Relaxed point defects in SbPO5 (C2/c)

Each is one defect in a periodic cell, named by the atoms that it adds and removes. Nearby atoms may have rearranged, and its site needn't be the most stable one. Unless it was free, the lattice is the bulk crystal's, which may come from another functional.

Sb in place of one O atom (O49P10Sb11, charge +2, atomic moments summing to 0.9 μB), loosely relaxed in r2SCAN+rVV10:
70
Lattice="-6.4719 -4.0296 6.2837 -7.0191 -4.0296 -6.3823 3.0991 -8.0593 -6.3084" pbc="T T T"
P -4.716 -10.976 -11.098
O -3.97 -11.774 -10.031
O -7.011 -12.584 -9
O -3.577 -8.6 -9.032
O -1.831 -10.362 -8.653
P -6.298 -13.463 -7.984
P -2.845 -9.426 -7.982
O -6.235 -8.859 -7.953
O 0.499 -8.835 -7.921
O -3.886 -10.266 -7.197
O -5.584 -12.573 -6.958
O -2.131 -8.517 -6.986
Sb -3.783 -12.049 -6.42
Sb -0.298 -8.069 -6.361
Sb -6.97 -8.032 -6.388
O -8.355 -11.73 -5.798
O -5.132 -7.577 -5.809
O 1.555 -7.866 -5.668
O -10.159 -14.208 -5.631
O -0.12 -9.911 -5.589
O -6.755 -9.814 -5.544
O -3.378 -5.823 -5.531
O -4.453 -11.324 -4.797
P -7.728 -10.752 -4.833
O -1.086 -7.351 -4.769
O -7.781 -7.288 -4.808
P -4.392 -6.71 -4.788
O -8.869 -9.838 -4.195
O -2.063 -9.884 -3.954
O 1.27 -6.051 -4.013
O -5.415 -5.858 -4.02
O -3.668 -7.608 -3.785
O -7.035 -11.475 -3.69
Sb -5.195 -12.068 -3.182
Sb -8.453 -8.033 -3.193
Sb -1.84 -8.039 -3.163
Sb 1.486 -4.225 -3.222
Sb -5.189 -4.075 -3.197
O -6.664 -8.591 -2.665
O -3.343 -4.531 -2.61
O -11.695 -10.227 -2.541
O -8.331 -6.242 -2.407
O -4.898 -10.315 -2.308
O -1.609 -6.288 -2.262
O -9.346 -8.815 -1.701
P -5.933 -9.428 -1.598
O -2.588 -8.835 -1.598
P -2.566 -5.317 -1.57
O -5.933 -4.801 -1.552
O -10.404 -6.307 -0.963
O -0.194 -2.251 -0.887
O -6.956 -10.29 -0.843
O -11.961 -8.542 -0.685
O -5.23 -8.495 -0.628
O -3.548 -6.106 -0.648
O -1.808 -4.384 -0.633
Sb -10.125 -8.075 -0.086
Sb -3.286 -8.308 0.085
O -8.281 -7.486 0.422
O -4.948 -3.68 0.673
O -6.472 -5.814 0.864
O -10.877 -7.341 1.511
P -7.595 -6.719 1.544
Sb -4.165 -5.661 1.471
P -4.176 -2.643 1.564
O -8.575 -5.769 2.231
O -6.93 -7.652 2.532
O -3.382 -3.651 2.456
O -6.427 -4.477 3.671
P -5.682 -5.363 4.676

Sb in place of one O atom (O49P10Sb11, charge +4, atomic moments summing to 0.8 μB), loosely relaxed in r2SCAN+rVV10:
70
Lattice="-6.4719 -4.0296 6.2837 -7.0191 -4.0296 -6.3823 3.0991 -8.0593 -6.3084" pbc="T T T"
O -6.98 -12.41 -8.876
O -3.672 -8.464 -8.893
O -1.863 -10.128 -8.596
O -6.26 -8.886 -8.063
P -6.271 -13.401 -7.971
P -3.008 -9.393 -7.881
O 0.477 -8.916 -7.891
O -4.012 -10.363 -7.258
O -5.453 -12.702 -6.918
O -2.336 -8.584 -6.757
O -7.179 -6.201 -6.842
Sb -6.888 -8.21 -6.444
Sb -0.46 -8.165 -6.411
O -8.333 -11.553 -5.874
O -5.073 -7.648 -5.897
O 1.439 -7.438 -5.926
O -10.24 -13.766 -5.676
O -6.601 -9.844 -5.416
O 0.087 -9.845 -5.389
O -3.396 -5.792 -5.438
P -7.643 -10.76 -4.757
O -1.017 -7.334 -4.783
P -4.381 -6.789 -4.834
O -4.35 -11.372 -4.713
O -7.693 -7.434 -4.726
Sb -7.496 -5.42 -4.619
O -5.499 -5.956 -4.105
O 1.235 -5.723 -4.098
O -8.696 -9.912 -4.02
O -1.929 -9.902 -3.877
O -7.01 -11.726 -3.794
O -3.679 -7.663 -3.816
Sb -5.18 -12.161 -3.173
Sb -1.817 -8.032 -3.196
Sb -8.641 -8.195 -3.112
Sb -5.084 -3.835 -3.126
O -8.41 -6.196 -2.656
O -3.283 -4.328 -2.517
O -5.094 -10.299 -2.406
O -6.757 -8.393 -2.352
O -1.624 -6.206 -2.419
O -11.778 -10.313 -2.282
O -6.007 -4.768 -1.65
P -6.146 -9.562 -1.602
O -9.435 -8.902 -1.581
O -2.664 -8.722 -1.608
P -2.55 -5.305 -1.608
O -10.333 -6.349 -1.058
O -7.236 -10.46 -1.045
O -3.603 -6.156 -0.849
O -11.958 -8.485 -0.54
O -1.753 -4.526 -0.541
O -5.352 -9.006 -0.289
Sb -10.071 -8.029 0.003
Sb -3.139 -7.852 0.009
Sb -6.721 -4.036 -0.017
O -8.192 -7.581 0.477
O -4.866 -3.434 0.484
P -4.706 -10.069 0.814
O -6.426 -5.823 0.787
O -4.096 -7.224 1.532
O -10.791 -7.141 1.515
P -7.468 -6.694 1.502
P -4.102 -2.716 1.586
O -8.496 -5.843 2.256
O -3.358 -3.735 2.449
O -6.745 -7.567 2.527
Sb -4.918 -7.99 3.107
O -6.493 -4.505 3.895
P -5.682 -5.339 4.853

Sb in place of one P atom (O50P9Sb11, charge -2), loosely relaxed in r2SCAN+rVV10:
70
Lattice="-6.4719 -4.0296 6.2837 -7.0191 -4.0296 -6.3823 3.0991 -8.0593 -6.3084" pbc="T T T"
Sb -4.711 -11.342 -11.126
Sb -5.491 -8.244 -9.566
O -3.702 -11.266 -9.376
O -6.988 -12.604 -8.969
O -3.612 -8.631 -8.925
O -1.664 -10.315 -8.378
O 0.374 -8.885 -8.019
P -6.226 -13.435 -7.939
P -2.868 -9.476 -7.897
O -6.214 -8.827 -7.876
O -5.453 -12.518 -7
O -3.801 -10.292 -6.979
O -2.251 -8.417 -6.941
Sb -0.42 -7.96 -6.495
Sb -7.028 -8.064 -6.351
O -8.577 -11.561 -5.851
O -5.212 -7.591 -5.671
O -10.014 -13.946 -5.606
O -0.108 -9.783 -5.588
O -6.796 -9.837 -5.488
O -3.462 -5.828 -5.539
O -4.421 -11.423 -4.772
P -7.834 -10.749 -4.81
O -7.864 -7.287 -4.821
O -1.078 -7.305 -4.786
P -4.456 -6.672 -4.723
O -4.432 -3.322 -4.71
O -8.82 -9.865 -4.013
O -2.093 -9.828 -4.049
O -5.442 -5.767 -3.975
O -7.096 -11.702 -3.882
O 1.158 -5.916 -3.908
O -3.678 -7.52 -3.724
Sb -5.244 -12.125 -3.216
Sb -8.567 -8.052 -3.21
Sb -1.818 -8.055 -3.2
Sb -5.1 -4.011 -3.015
O -6.717 -8.405 -2.678
O -5.091 -10.246 -2.588
O -3.26 -4.584 -2.577
O -11.751 -10.392 -2.444
O -8.311 -6.268 -2.355
O -1.512 -6.306 -2.311
P -6.05 -9.421 -1.699
O -2.586 -8.851 -1.651
O -9.441 -8.749 -1.663
P -2.56 -5.484 -1.545
O -5.748 -4.931 -1.429
O -7.26 -10.236 -1.194
O -3.562 -6.384 -0.843
O -10.321 -6.219 -0.816
O -0.248 -2.244 -0.799
O -11.974 -8.556 -0.718
O -5.277 -8.525 -0.728
O -1.852 -4.566 -0.55
O -5.238 -11.086 -0.134
Sb -3.398 -8.24 -0.01
Sb -10.154 -8.046 -0.038
Sb -6.692 -4.092 -0.011
O -8.279 -7.661 0.557
O -4.854 -3.64 0.664
O -6.528 -5.896 0.821
O -4.184 -7.398 1.543
P -4.136 -2.625 1.539
P -7.543 -6.767 1.564
O -8.575 -5.87 2.254
O -6.823 -7.624 2.592
O -3.358 -3.416 2.591
O -6.478 -4.552 3.709
P -5.7 -5.443 4.678

Sb in place of one P atom (O50P9Sb11, charge -1, atomic moments summing to 0.8 μB), loosely relaxed in r2SCAN+rVV10:
70
Lattice="-6.4719 -4.0296 6.2837 -7.0191 -4.0296 -6.3823 3.0991 -8.0593 -6.3084" pbc="T T T"
Sb -4.666 -10.887 -11.132
O -3.959 -11.898 -9.662
O -6.954 -12.596 -8.957
O -3.696 -8.641 -8.964
O -1.888 -10.344 -8.618
O 0.285 -8.93 -8.092
P -6.229 -13.448 -7.919
P -2.935 -9.463 -7.931
O -6.25 -8.757 -7.91
O -3.89 -10.343 -7.115
O -2.236 -8.505 -6.956
O -5.493 -12.538 -6.946
Sb -0.35 -8.158 -6.447
Sb -7.023 -8.013 -6.345
O 1.536 -7.823 -6.18
O -8.506 -11.388 -5.939
O -5.17 -7.547 -5.795
O -9.852 -13.692 -5.567
O -0.12 -9.964 -5.603
O -3.41 -5.826 -5.511
O -6.715 -9.747 -5.439
O -4.443 -11.358 -4.771
P -7.786 -10.656 -4.823
O -0.961 -7.395 -4.784
O -7.808 -7.264 -4.766
P -4.391 -6.74 -4.769
O -4.551 -3.374 -4.745
O -2.055 -9.873 -3.997
O -8.801 -9.818 -4.024
O 1.046 -5.682 -3.992
O -7.111 -11.636 -3.881
O -3.616 -7.683 -3.866
O -5.362 -5.927 -3.912
Sb -5.278 -12.115 -3.242
Sb -1.78 -8.07 -3.198
Sb -8.551 -8.046 -3.18
Sb -5.161 -4.127 -3.073
O -6.708 -8.481 -2.567
O -3.26 -4.449 -2.599
O -11.735 -10.267 -2.398
O -5.028 -10.318 -2.431
O -1.547 -6.241 -2.411
O -8.298 -6.287 -2.307
P -5.992 -9.443 -1.613
O -9.369 -8.799 -1.618
O -2.586 -8.766 -1.637
P -2.542 -5.384 -1.62
O -5.793 -4.897 -1.43
O -7.038 -10.328 -0.927
O -3.598 -6.264 -0.941
O -10.343 -6.246 -0.836
O -0.269 -2.201 -0.787
O -12.016 -8.474 -0.701
O -5.198 -8.635 -0.591
O -1.832 -4.536 -0.57
Sb -10.16 -8.061 -0.037
Sb -3.341 -8.007 -0.029
Sb -6.739 -4.086 0.001
O -8.304 -7.684 0.605
O -4.921 -3.71 0.719
O -6.575 -5.892 0.798
O -4.168 -7.247 1.548
P -7.608 -6.721 1.563
P -4.16 -2.726 1.589
O -8.67 -5.802 2.165
O -3.368 -3.511 2.631
O -6.889 -7.474 2.671
Sb -4.994 -8.022 3.117
O -6.527 -4.528 3.7
P -5.748 -5.361 4.711

P in place of one O atom (O49P11Sb10, charge +1), loosely relaxed in r2SCAN+rVV10:
70
Lattice="-6.4719 -4.0296 6.2837 -7.0191 -4.0296 -6.3823 3.0991 -8.0593 -6.3084" pbc="T T T"
P -4.673 -10.716 -11.12
O -3.929 -11.595 -10.117
Sb -5.449 -8.053 -9.445
O -6.982 -12.521 -8.936
O -3.579 -8.539 -8.858
O -1.832 -10.31 -8.645
P -6.252 -13.39 -7.926
P -2.835 -9.438 -7.88
O -6.28 -8.847 -7.918
O 0.502 -8.834 -7.922
O -3.865 -10.311 -7.145
O -5.501 -12.535 -6.916
O -2.089 -8.571 -6.872
Sb -7.078 -8.066 -6.37
Sb -0.234 -8.077 -6.339
O -8.326 -11.789 -6.039
O -5.253 -7.63 -5.716
O 1.605 -7.572 -5.742
O -10.137 -13.866 -5.597
O -3.477 -5.846 -5.605
O 0.007 -9.876 -5.506
O -6.895 -9.812 -5.415
P -7.79 -10.932 -4.922
O -4.404 -11.36 -4.766
O -7.907 -7.372 -4.789
O -0.989 -7.295 -4.783
P -4.45 -6.72 -4.791
O -9.12 -10.239 -4.234
O -2.029 -9.845 -4.039
O -5.421 -5.824 -4.006
O 1.34 -5.793 -3.993
O -7.089 -11.676 -3.807
O -3.647 -7.603 -3.847
Sb -5.187 -12.116 -3.203
Sb -1.796 -8.041 -3.241
Sb -5.18 -4.015 -3.201
Sb -8.582 -7.935 -3.134
O -6.776 -8.58 -2.656
O -3.274 -4.405 -2.693
O -1.527 -6.226 -2.479
O -4.987 -10.304 -2.408
O -8.296 -6.185 -2.369
O -11.727 -10.324 -2.12
O -2.595 -8.877 -1.715
O -9.386 -8.828 -1.67
P -2.572 -5.373 -1.745
P -5.995 -9.44 -1.64
O -5.951 -4.782 -1.623
O -3.625 -6.319 -1.175
O -6.993 -10.319 -0.889
O -10.343 -6.27 -0.923
O -5.24 -8.528 -0.668
O -0.319 -2.194 -0.679
O -12.056 -8.419 -0.595
O -1.879 -4.585 -0.617
Sb -3.321 -8.086 -0.164
Sb -10.159 -8.05 -0.059
Sb -6.726 -4.045 -0.04
O -8.282 -7.609 0.515
O -4.869 -3.584 0.561
O -6.491 -5.868 0.77
O -10.895 -7.268 1.509
P -7.535 -6.734 1.526
P -4.126 -2.675 1.537
P -3.744 -6.395 1.647
O -8.54 -5.825 2.244
O -6.781 -7.595 2.533
O -3.405 -3.574 2.565
O -6.462 -4.56 3.749
P -5.759 -5.358 4.85

P in place of one O atom (O49P11Sb10, charge +3), loosely relaxed in r2SCAN+rVV10:
70
Lattice="-6.4719 -4.0296 6.2837 -7.0191 -4.0296 -6.3823 3.0991 -8.0593 -6.3084" pbc="T T T"
P -4.744 -10.957 -11.056
O -4 -11.702 -9.952
Sb -5.442 -8.183 -9.523
O -3.533 -8.537 -9.139
O -7.074 -12.63 -9.007
O -1.825 -10.296 -8.693
P -6.336 -13.511 -8.005
P -2.806 -9.335 -8.038
O -6.293 -8.867 -7.981
O 0.555 -8.826 -7.89
O -3.9 -10.108 -7.241
O -2.125 -8.395 -7.07
O -5.669 -12.559 -6.972
Sb -3.929 -11.9 -6.538
Sb -6.972 -8.053 -6.359
Sb -0.31 -8.081 -6.329
O -8.401 -11.707 -5.781
O -5.133 -7.531 -5.828
O -0.232 -9.981 -5.669
O -10.17 -14.282 -5.647
O -6.719 -9.858 -5.58
O 1.488 -7.898 -5.522
O -3.351 -5.817 -5.447
O -4.382 -11.319 -4.808
P -7.706 -10.756 -4.81
O -7.744 -7.293 -4.781
P -4.405 -6.707 -4.764
O -1.142 -7.402 -4.717
O -8.767 -9.864 -4.117
O -2.101 -9.965 -3.965
O 1.299 -5.912 -4.027
O -5.413 -5.837 -3.983
O -6.952 -11.576 -3.761
O -3.734 -7.662 -3.771
Sb -5.129 -12.07 -3.157
Sb -8.458 -8.099 -3.2
Sb -5.197 -4.021 -3.246
Sb -1.929 -8.112 -3.121
O -6.643 -8.59 -2.628
O -11.641 -10.376 -2.513
O -3.388 -4.439 -2.532
O -8.338 -6.272 -2.382
O -4.862 -10.312 -2.305
O -1.873 -6.365 -2.086
O -9.283 -8.871 -1.656
P -5.9 -9.425 -1.579
O -5.962 -4.661 -1.568
O -2.641 -8.852 -1.513
P -2.676 -5.243 -1.479
O -10.416 -6.346 -0.945
O -0.208 -2.303 -0.93
O -6.897 -10.298 -0.793
O -11.913 -8.646 -0.715
O -5.198 -8.487 -0.607
O -3.846 -5.866 -0.484
O -1.857 -4.407 -0.536
Sb -10.093 -8.116 -0.097
Sb -3.293 -8.353 0.227
O -8.19 -7.496 0.389
O -6.333 -5.775 0.634
O -4.903 -3.851 0.729
P -4.605 -5.498 0.931
P -7.44 -6.725 1.438
O -10.834 -7.32 1.485
P -4.126 -2.709 1.647
O -8.354 -5.777 2.179
O -6.628 -7.622 2.339
O -3.321 -3.582 2.572
O -6.353 -4.558 3.618
P -5.644 -5.456 4.646

P in place of one O atom (O49P11Sb10, charge +5), loosely relaxed in r2SCAN+rVV10:
70
Lattice="-6.4719 -4.0296 6.2837 -7.0191 -4.0296 -6.3823 3.0991 -8.0593 -6.3084" pbc="T T T"
O -7.037 -12.29 -8.781
O -2.039 -10.192 -8.792
O -3.672 -8.34 -8.767
O -6.252 -8.83 -8.072
P -6.359 -13.332 -7.937
P -3.016 -9.405 -7.905
O 0.404 -8.915 -7.947
O -4.032 -10.332 -7.228
O -5.405 -12.752 -6.948
O -2.221 -8.72 -6.769
Sb -6.847 -8.075 -6.462
Sb -0.416 -8.086 -6.457
Sb -3.597 -12.055 -6.346
O -8.261 -11.425 -5.985
O 1.467 -7.431 -5.971
O -5.129 -7.397 -5.828
O -10.18 -13.772 -5.728
O -6.555 -9.672 -5.355
O -3.293 -5.717 -5.358
P -7.547 -10.72 -4.821
O -0.95 -7.385 -4.781
O -4.263 -11.354 -4.711
O -7.798 -7.286 -4.66
P -4.348 -6.645 -4.746
P -8.261 -5.731 -4.497
O 1.368 -5.752 -4.078
O -6.897 -11.78 -3.979
O -8.611 -9.996 -3.962
O -3.662 -7.687 -3.873
O -5.318 -5.767 -3.906
O -1.816 -9.928 -3.815
Sb -5.125 -12.134 -3.177
Sb -1.839 -8 -3.203
Sb -8.652 -8.304 -3.066
Sb -4.916 -3.979 -3.067
O -8.643 -6.156 -2.836
O -5.153 -10.243 -2.464
O -1.632 -6.149 -2.474
O -11.872 -10.215 -2.448
O -6.779 -8.3 -2.298
O -3.146 -4.165 -2.343
O -6.084 -4.683 -1.747
P -6.133 -9.495 -1.591
O -2.681 -8.702 -1.628
O -9.483 -8.925 -1.529
P -2.471 -5.289 -1.541
O -7.243 -10.39 -1.043
O -10.376 -6.325 -1.043
O -3.575 -6.138 -0.865
O -0.277 -2.211 -0.67
O -11.946 -8.596 -0.489
O -1.682 -4.608 -0.412
O -5.312 -8.988 -0.29
Sb -10.127 -8.012 0.027
Sb -3.086 -7.839 0.01
O -8.268 -7.451 0.406
O -4.788 -3.376 0.444
O -6.389 -5.801 0.711
P -4.641 -10.084 0.806
O -2.826 -1.843 1.123
P -7.423 -6.687 1.44
O -3.994 -7.205 1.549
O -10.928 -7.189 1.565
P -4.083 -2.813 1.66
O -6.677 -7.698 2.299
O -8.352 -5.863 2.335
O -3.381 -3.908 2.444
Sb -4.892 -7.97 3.084
O -6.493 -4.295 4.023
P -5.729 -5.322 4.843

P in place of one O atom (O49P11Sb10, charge +7), loosely relaxed in r2SCAN+rVV10:
70
Lattice="-6.4719 -4.0296 6.2837 -7.0191 -4.0296 -6.3823 3.0991 -8.0593 -6.3084" pbc="T T T"
P -4.653 -10.763 -11.108
O -3.926 -11.576 -10.053
Sb -5.741 -8.511 -9.151
O -3.79 -8.372 -8.954
O -1.952 -10.205 -8.752
P -6.381 -13.497 -8.117
P -2.836 -9.225 -8.003
O 0.765 -8.858 -7.848
O -6.331 -9.308 -7.589
O -5.811 -12.353 -7.222
O -2.022 -8.267 -7.181
O -3.813 -9.983 -7.05
Sb -4.06 -11.835 -6.674
Sb -0.192 -8.015 -6.399
Sb -7.037 -8.199 -6.153
O 1.676 -7.597 -5.761
O -5.225 -7.536 -5.752
O -8.605 -11.605 -5.715
O -0.183 -10.016 -5.725
O -3.404 -5.79 -5.479
O -10.124 -13.763 -5.426
O -6.783 -9.908 -5.211
O -4.554 -11.529 -4.885
O -1.01 -7.248 -4.865
P -1.191 -10.637 -4.825
O -7.939 -7.268 -4.751
P -4.462 -6.641 -4.745
P -7.908 -10.784 -4.638
O -2.243 -9.74 -4.258
O 1.25 -5.922 -4
O -5.486 -5.761 -4.01
O -8.892 -9.854 -3.912
O -7.244 -11.782 -3.668
O -3.729 -7.533 -3.736
Sb -1.857 -7.976 -3.333
Sb -5.381 -12.083 -3.245
Sb -5.177 -4.005 -3.185
Sb -8.346 -8.105 -3.066
O -0.072 -8.811 -2.909
O -6.504 -8.428 -2.6
O -4.863 -10.317 -2.509
O -8.316 -6.274 -2.362
O -3.423 -4.52 -2.419
O -1.63 -6.303 -2.293
O -2.432 -8.982 -1.793
P -5.802 -9.422 -1.662
O -9.299 -8.816 -1.587
P -2.61 -5.413 -1.494
O -6.016 -4.698 -1.53
O 0.314 -2.671 -1.431
O -6.853 -10.277 -0.967
O -10.384 -6.302 -0.924
O -11.845 -8.664 -0.777
O -3.577 -6.335 -0.652
O -5.045 -8.605 -0.594
O -1.823 -4.517 -0.529
Sb -3.158 -8.227 -0.274
Sb -9.971 -8.009 0.017
O -8.04 -7.361 0.476
O -5.196 -3.82 0.848
O -6.081 -5.862 1.267
O -10.798 -7.259 1.548
P -7.365 -6.797 1.701
P -5.159 -4.84 2.147
O -6.733 -7.922 2.526
O -8.295 -5.921 2.502
O -3.81 -3.756 2.491
O -4.528 -5.959 3.194
O -6.156 -4.417 3.413
P -5.416 -5.418 4.517

P in place of one O atom (O49P11Sb10, charge -1), loosely relaxed in r2SCAN+rVV10:
70
Lattice="-6.4719 -4.0296 6.2837 -7.0191 -4.0296 -6.3823 3.0991 -8.0593 -6.3084" pbc="T T T"
P -4.679 -10.734 -11.104
O -3.937 -11.64 -10.11
O -6.981 -12.565 -8.999
O -3.612 -8.551 -8.866
O -1.848 -10.31 -8.633
P -6.248 -13.418 -7.967
O -6.273 -8.79 -7.963
P -2.865 -9.423 -7.892
O 0.5 -8.831 -7.906
O -3.876 -10.305 -7.141
O -5.519 -12.493 -7
O -2.109 -8.567 -6.878
Sb -7.036 -8.035 -6.381
Sb -0.252 -8.07 -6.335
O -8.375 -11.554 -5.918
O -5.199 -7.563 -5.764
O 1.592 -7.595 -5.727
O -10.139 -13.893 -5.57
O -3.454 -5.805 -5.559
O -0.035 -9.873 -5.513
O -6.663 -9.794 -5.54
P -7.685 -10.719 -4.857
O -4.393 -11.357 -4.758
O -7.809 -7.295 -4.793
O -1.032 -7.306 -4.777
P -4.425 -6.702 -4.782
O -8.642 -9.836 -4.039
O -2.042 -9.845 -3.993
O 1.325 -5.853 -3.955
O -5.402 -5.831 -3.977
O -7.003 -11.627 -3.837
O -3.646 -7.611 -3.84
Sb -5.198 -12.11 -3.198
Sb -8.545 -8.05 -3.204
Sb -1.807 -8.033 -3.189
Sb -5.179 -4.017 -3.191
O -3.27 -4.378 -2.678
O -6.706 -8.505 -2.595
O -1.514 -6.19 -2.495
O -4.968 -10.311 -2.406
O -8.323 -6.254 -2.373
O -11.732 -10.311 -2.124
O -9.395 -8.789 -1.66
P -2.553 -5.346 -1.73
P -5.971 -9.437 -1.631
O -2.563 -8.794 -1.604
O -5.943 -4.78 -1.605
O -3.588 -6.287 -1.158
O -7.006 -10.339 -0.931
O -10.361 -6.228 -0.902
O -0.332 -2.169 -0.705
O -5.216 -8.612 -0.622
O -12.089 -8.401 -0.605
O -1.847 -4.544 -0.625
Sb -10.192 -8.037 -0.086
Sb -3.343 -8.025 -0.03
Sb -6.766 -4.043 -0.044
O -8.365 -7.64 0.564
O -4.905 -3.578 0.59
O -6.709 -5.855 0.729
O -10.934 -7.277 1.502
P -7.653 -6.736 1.569
P -4.151 -6.506 1.55
P -4.144 -2.677 1.562
O -8.658 -5.806 2.268
O -6.937 -7.566 2.611
O -3.384 -3.551 2.558
Sb -4.941 -8.031 3.136
O -6.461 -4.555 3.717
P -5.761 -5.356 4.822

P in place of one O atom (O49P11Sb10, charge -3), loosely relaxed in r2SCAN+rVV10:
70
Lattice="-6.4719 -4.0296 6.2837 -7.0191 -4.0296 -6.3823 3.0991 -8.0593 -6.3084" pbc="T T T"
P -4.576 -10.864 -10.981
O -4.225 -11.92 -9.878
O -6.86 -12.326 -9.109
O -3.625 -8.431 -8.717
O -2.011 -10.393 -8.514
P -6.238 -13.355 -8.145
O -6.249 -8.841 -7.996
O 0.393 -8.833 -7.939
P -2.925 -9.416 -7.796
O -7.345 -14.211 -7.626
O -3.993 -10.27 -7.074
O -5.509 -12.594 -7.004
O -2.125 -8.595 -6.788
Sb -7.015 -8.054 -6.434
Sb -3.715 -12.066 -6.273
Sb -0.243 -8.02 -6.319
O -8.382 -11.395 -6.073
O -5.202 -7.5 -5.863
O 1.606 -7.551 -5.732
O -6.626 -9.759 -5.506
O 0.02 -9.843 -5.533
O -3.389 -5.876 -5.427
P -9.193 -14.108 -5.227
P -7.718 -10.687 -4.932
O -7.786 -7.276 -4.87
O -1.049 -7.237 -4.788
P -4.4 -6.77 -4.774
O -4.478 -11.277 -4.73
O -4.865 -3.359 -4.567
O -8.754 -9.838 -4.188
O -1.963 -9.865 -4.018
O 1.428 -5.797 -4.006
O -7.06 -11.642 -3.917
O -3.688 -7.815 -3.918
O -5.391 -6.012 -3.855
Sb -8.562 -8.057 -3.31
Sb -11.893 -12.052 -3.247
Sb -5.255 -12.124 -3.204
Sb -1.8 -8.028 -3.224
Sb -5.388 -4.223 -2.981
O -6.72 -8.618 -2.779
O -8.314 -6.205 -2.566
O -1.693 -6.17 -2.482
O -3.464 -4.441 -2.454
O -4.992 -10.351 -2.335
O -11.747 -10.29 -2.338
O -9.309 -8.851 -1.79
P -6.016 -9.402 -1.67
O -2.594 -8.735 -1.704
P -2.655 -5.401 -1.575
O -6.056 -4.986 -1.409
O -7.037 -10.307 -0.937
O -0.366 -2.28 -0.899
O -3.616 -6.311 -0.83
O -5.352 -8.44 -0.735
O -12.111 -8.567 -0.629
O -1.848 -4.553 -0.586
Sb -10.035 -7.99 -0.149
Sb -3.378 -8.152 0.039
O -7.87 -7.513 0.412
O -4.923 -3.462 0.455
O -6.383 -5.625 1.063
P -4.113 -2.673 1.481
O -4.19 -7.133 1.633
P -7.399 -6.678 1.551
O -8.557 -5.856 2.217
O -3.386 -3.657 2.379
O -6.763 -7.529 2.652
O -6.518 -4.53 3.698
P -5.777 -5.387 4.738

P in place of one O atom (O49P11Sb10, charge +2, atomic moments summing to 0.9 μB), loosely relaxed in r2SCAN+rVV10:
70
Lattice="-6.4719 -4.0296 6.2837 -7.0191 -4.0296 -6.3823 3.0991 -8.0593 -6.3084" pbc="T T T"
P -4.764 -10.984 -11.056
O -3.99 -11.725 -9.958
O -3.503 -8.553 -9.11
O -7.048 -12.637 -9.034
O -1.805 -10.327 -8.649
P -6.314 -13.512 -8.024
P -2.796 -9.341 -8.027
O -6.263 -8.818 -8.002
O 0.547 -8.827 -7.905
O -3.882 -10.121 -7.218
O -5.642 -12.556 -7.004
O -2.108 -8.421 -7.037
Sb -3.906 -11.911 -6.525
Sb -6.96 -8.038 -6.386
Sb -0.291 -8.097 -6.329
O -8.269 -11.746 -5.804
O -5.123 -7.52 -5.829
O -10.196 -14.33 -5.676
O -0.228 -10.012 -5.691
O -6.686 -9.826 -5.576
O 1.502 -7.97 -5.52
O -3.349 -5.802 -5.453
O -4.381 -11.303 -4.809
P -7.671 -10.75 -4.833
O -7.742 -7.307 -4.79
P -4.395 -6.702 -4.768
O -1.136 -7.407 -4.725
O -8.774 -9.87 -4.174
O -2.099 -9.967 -4.002
O 1.278 -5.983 -4.02
O -5.402 -5.838 -3.981
O -3.718 -7.656 -3.78
O -6.941 -11.5 -3.715
Sb -5.131 -12.046 -3.156
Sb -8.468 -8.12 -3.218
Sb -5.199 -4.021 -3.239
Sb -1.912 -8.127 -3.137
O -6.664 -8.612 -2.633
O -3.38 -4.463 -2.553
O -11.652 -10.305 -2.426
O -8.332 -6.289 -2.4
O -4.861 -10.301 -2.295
O -1.893 -6.399 -2.057
O -9.299 -8.87 -1.664
P -5.905 -9.417 -1.569
O -2.595 -8.936 -1.564
O -5.967 -4.686 -1.568
P -2.685 -5.251 -1.477
O -10.405 -6.331 -0.957
O -0.226 -2.248 -0.866
O -6.884 -10.304 -0.775
O -11.955 -8.569 -0.659
O -5.198 -8.47 -0.627
O -1.851 -4.41 -0.553
O -3.869 -5.83 -0.491
Sb -10.107 -8.1 -0.107
Sb -3.223 -8.387 0.185
O -8.22 -7.455 0.365
O -6.339 -5.795 0.677
O -4.918 -3.872 0.742
P -4.606 -5.54 0.936
O -10.82 -7.313 1.499
P -7.513 -6.715 1.471
P -4.129 -2.726 1.627
O -8.43 -5.693 2.11
O -6.836 -7.6 2.463
O -3.327 -3.586 2.567
Sb -4.899 -8.124 3.067
O -6.378 -4.525 3.655
P -5.657 -5.412 4.694
